Relaxed structures: Fm-3m Cs2SnCl6(111) on Pnma SrV2O6(100)

2 cells of Cs2SnCl6(111) on 2 of SrV2O6(100), with [10-1] along [010]; the film is strained by +0.2% and −0.5% in the plane and +0.2% along its normal. The learned potential PET-MAD placed the film on the substrate, for up to three pairs of terminations. DFT then relaxed up to 6 Å on each side of the interface, with the rest of the substrate held and the rest of the film rigid, and the same atoms of each slab alone.

The interface (48 Cl, 16 Cs, 96 O, 8 Sn, 16 Sr and 32 V atoms), relaxed in r2SCAN+rVV10:
216
Lattice="7.2916 0 0 0 12.5364 0 0 0 60.48" pbc="T T F"
O 2.731 7.79 7.428
O 6.376 7.79 7.428
V 2.733 8.053 8.977
V 6.379 8.053 8.977
O 2.732 9.717 9.271
O 6.378 9.717 9.271
O 0.909 7.604 9.403
O 4.555 7.604 9.403
O 2.734 0.281 10.042
O 6.38 0.281 10.042
Sr 0.91 11.001 10.366
Sr 4.555 11.001 10.366
O 2.733 7.029 10.856
O 6.379 7.029 10.856
O 2.738 2.771 11.065
O 6.384 2.771 11.065
V 0.913 7.399 11.318
V 4.559 7.399 11.318
V 2.734 1.184 11.433
V 6.38 1.184 11.433
O 0.915 8.892 11.912
O 4.561 8.892 11.912
O 0.911 0.877 11.956
O 4.557 0.877 11.956
O 2.733 11.16 12.202
O 6.379 11.16 12.202
O 0.912 6.295 12.637
O 4.558 6.295 12.637
Sr 2.733 4.689 12.676
Sr 6.379 4.689 12.676
O 2.733 1.16 13.511
O 6.379 1.16 13.511
O 0.911 3.212 13.607
O 4.557 3.212 13.607
V 2.734 10.917 13.834
V 6.379 10.917 13.834
V 0.909 1.587 13.87
V 4.555 1.587 13.87
O 2.735 9.302 14.155
O 6.381 9.302 14.155
O 0.912 11.394 14.162
O 4.557 11.394 14.162
O 2.734 5.989 14.833
O 6.38 5.989 14.833
Sr 0.911 7.787 15.104
Sr 4.557 7.787 15.104
O 0.911 1.328 15.519
O 4.557 1.328 15.519
O 2.734 11.711 15.714
O 6.38 11.711 15.714
O 2.734 3.578 15.933
O 6.38 3.578 15.933
V 0.911 11.422 16.196
V 4.557 11.422 16.196
V 2.734 5.154 16.305
V 6.38 5.154 16.305
O 0.911 9.846 16.568
O 4.557 9.846 16.568
O 0.911 5.443 16.786
O 4.557 5.443 16.786
O 2.734 7.596 16.982
O 6.38 7.596 16.982
Sr 2.734 1.518 17.397
Sr 6.38 1.518 17.397
O 0.911 12.257 17.668
O 4.557 12.257 17.668
O 0.911 3.062 18.402
O 4.557 3.062 18.402
O 2.734 5.152 18.353
O 6.38 5.152 18.353
V 2.734 7.85 18.635
V 6.38 7.85 18.635
V 0.911 4.686 18.697
V 4.557 4.686 18.697
O 2.734 9.475 18.93
O 6.38 9.475 18.93
O 0.911 7.384 18.98
O 4.557 7.384 18.98
O 2.734 0.279 19.664
O 6.38 0.279 19.664
Sr 0.911 11.018 19.935
Sr 4.557 11.018 19.935
O 0.911 4.941 20.35
O 4.557 4.941 20.35
O 2.734 7.093 20.546
O 6.38 7.093 20.546
O 2.734 2.69 20.764
O 6.38 2.69 20.764
V 0.911 7.383 21.027
V 4.557 7.383 21.027
V 2.734 1.114 21.137
V 6.38 1.114 21.137
O 0.911 8.958 21.399
O 4.557 8.958 21.399
O 0.911 0.825 21.618
O 4.557 0.825 21.618
O 2.734 11.209 21.814
O 6.38 11.209 21.814
Sr 2.734 4.75 22.228
Sr 6.38 4.75 22.228
O 0.911 6.547 22.5
O 4.557 6.547 22.5
O 2.734 1.133 23.173
O 6.38 1.135 23.177
O 0.911 3.23 23.182
O 4.557 3.23 23.183
V 0.912 1.615 23.507
V 4.556 1.615 23.507
V 2.734 10.961 23.464
V 6.38 10.961 23.464
O 2.733 9.335 23.725
O 6.381 9.334 23.725
O 0.912 11.399 23.818
O 4.556 11.397 23.817
Sr 0.912 7.861 24.648
Sr 4.556 7.863 24.645
O 2.735 6.247 24.684
O 6.379 6.252 24.691
O 0.919 1.385 25.143
O 4.548 1.383 25.144
O 2.734 3.636 25.393
O 6.379 3.647 25.399
O 2.734 11.668 25.387
O 6.38 11.673 25.379
V 0.911 11.363 25.904
V 4.558 11.363 25.904
V 2.734 5.127 25.989
V 6.379 5.138 26
O 0.907 9.775 26.258
O 4.561 9.775 26.257
O 0.91 5.514 26.466
O 4.557 5.513 26.466
Sr 2.734 1.514 27.026
Sr 6.38 1.528 26.973
O 0.901 12.254 27.302
O 4.568 12.253 27.303
O 2.734 4.928 27.89
O 6.38 4.947 27.919
O 0.902 2.835 28.057
O 4.565 2.835 28.057
V 0.91 4.5 28.326
V 4.558 4.5 28.327
O 0.969 4.814 29.871
O 4.497 4.814 29.871
Cl 0.974 2.359 32.175
Cl 4.47 2.358 32.174
Cl 2.721 11.891 32.168
Cs 2.726 5.585 32.317
Cl 6.372 5.643 32.322
Cl 0.819 8.668 32.256
Cl 4.629 8.667 32.255
Cs 6.366 11.804 32.29
Sn 2.722 1.369 33.565
Sn 6.37 7.66 33.659
Cl 1.002 0.374 35.019
Cl 4.443 0.373 35.017
Cl 2.723 3.351 35.022
Cs 6.369 3.471 35.143
Cl 0.81 6.692 35.118
Cl 4.639 6.691 35.118
Cl 6.369 9.669 35.08
Cs 2.723 9.738 35.157
Cs 2.723 1.393 38.109
Cs 6.368 7.661 38.109
Cl 6.367 1.476 38.186
Cl 0.811 4.482 38.184
Cl 4.636 4.48 38.182
Cl 2.721 7.745 38.186
Cl 0.99 10.749 38.182
Cl 4.457 10.75 38.184
Sn 6.369 3.48 39.6
Sn 2.723 9.748 39.6
Cl 0.812 2.475 41.014
Cl 4.633 2.483 41.017
Cl 6.372 5.482 41.016
Cl 4.458 8.744 41.014
Cl 0.987 8.751 41.017
Cl 2.727 11.75 41.016
Cs 2.721 5.565 41.091
Cs 6.367 11.833 41.091
Cl 0.811 0.303 44.137
Cl 4.636 0.302 44.135
Cs 6.368 3.483 44.062
Cl 2.721 3.566 44.139
Cl 0.99 6.57 44.135
Cl 4.457 6.571 44.137
Cs 2.723 9.751 44.062
Cl 6.367 9.834 44.139
Sn 2.723 5.569 45.553
Sn 6.369 11.837 45.553
Cl 6.372 1.303 46.969
Cs 2.721 1.386 47.044
Cl 0.987 4.573 46.969
Cl 4.458 4.565 46.967
Cl 2.727 7.571 46.969
Cs 6.367 7.654 47.044
Cl 0.812 10.833 46.967
Cl 4.633 10.841 46.969
Cs 2.728 5.572 50.011
Cs 6.374 11.84 50.011
Cl 0.996 2.389 50.116
Cl 4.45 2.385 50.117
Cl 6.366 5.662 50.114
Cl 0.804 8.653 50.117
Cl 4.641 8.657 50.116
Cl 2.72 11.931 50.114
Sn 2.721 1.387 51.55
Sn 6.367 7.655 51.55
Cl 0.98 0.386 52.947
Cl 4.461 0.382 52.946
Cl 2.723 3.392 52.947
Cl 0.815 6.651 52.946
Cl 4.626 6.654 52.947
Cl 6.369 9.66 52.947
Cs 6.367 3.473 52.966
Cs 2.721 9.741 52.966

The strained slab of Fm-3m Cs2SnCl6(111) alone (48 Cl, 16 Cs and 8 Sn atoms), relaxed in r2SCAN+rVV10:
72
Lattice="7.2916 0 0 0 12.5364 0 0 0 34.56" pbc="T T F"
Cl 0.967 2.416 6.919
Cl 4.461 2.415 6.919
Cs 2.716 5.592 6.93
Cl 6.359 5.663 6.914
Cl 0.815 8.683 6.919
Cl 4.613 8.684 6.919
Cl 2.713 11.931 6.914
Cs 6.362 11.86 6.93
Sn 2.714 1.407 8.3
Sn 6.36 7.675 8.3
Cl 0.986 0.409 9.743
Cl 4.442 0.408 9.742
Cl 2.715 3.397 9.747
Cl 0.796 6.676 9.742
Cl 4.631 6.677 9.743
Cl 6.36 9.665 9.747
Cs 6.361 3.488 9.847
Cs 2.715 9.756 9.847
Cs 2.716 1.399 12.811
Cs 6.361 7.667 12.811
Cl 6.36 1.482 12.887
Cl 0.804 4.487 12.886
Cl 4.629 4.486 12.884
Cl 2.714 7.75 12.887
Cl 0.983 10.754 12.884
Cl 4.45 10.755 12.886
Sn 6.362 3.485 14.302
Sn 2.716 9.753 14.302
Cl 0.805 2.481 15.716
Cl 4.625 2.489 15.718
Cl 6.365 5.487 15.717
Cl 4.45 8.749 15.716
Cl 0.98 8.757 15.718
Cl 2.72 11.755 15.717
Cs 2.714 5.57 15.793
Cs 6.36 11.838 15.793
Cl 0.804 0.308 18.839
Cl 4.629 0.307 18.837
Cs 6.361 3.488 18.764
Cl 2.714 3.571 18.84
Cl 0.983 6.575 18.837
Cl 4.45 6.577 18.839
Cs 2.716 9.756 18.764
Cl 6.36 9.839 18.84
Sn 2.716 5.574 20.255
Sn 6.362 11.843 20.255
Cl 6.365 1.308 21.67
Cs 2.714 1.391 21.745
Cl 0.98 4.578 21.671
Cl 4.45 4.57 21.669
Cl 2.72 7.577 21.67
Cs 6.36 7.66 21.745
Cl 0.805 10.839 21.669
Cl 4.625 10.846 21.671
Cs 2.721 5.577 24.713
Cs 6.367 11.846 24.713
Cl 0.989 2.394 24.818
Cl 4.443 2.39 24.819
Cl 6.359 5.668 24.816
Cl 0.797 8.659 24.819
Cl 4.634 8.662 24.818
Cl 2.713 11.936 24.816
Sn 2.714 1.392 26.252
Sn 6.359 7.66 26.252
Cl 0.973 0.391 27.648
Cl 4.454 0.388 27.648
Cl 2.716 3.397 27.649
Cl 0.808 6.656 27.648
Cl 4.619 6.66 27.648
Cl 6.362 9.665 27.649
Cs 6.36 3.478 27.667
Cs 2.714 9.747 27.667
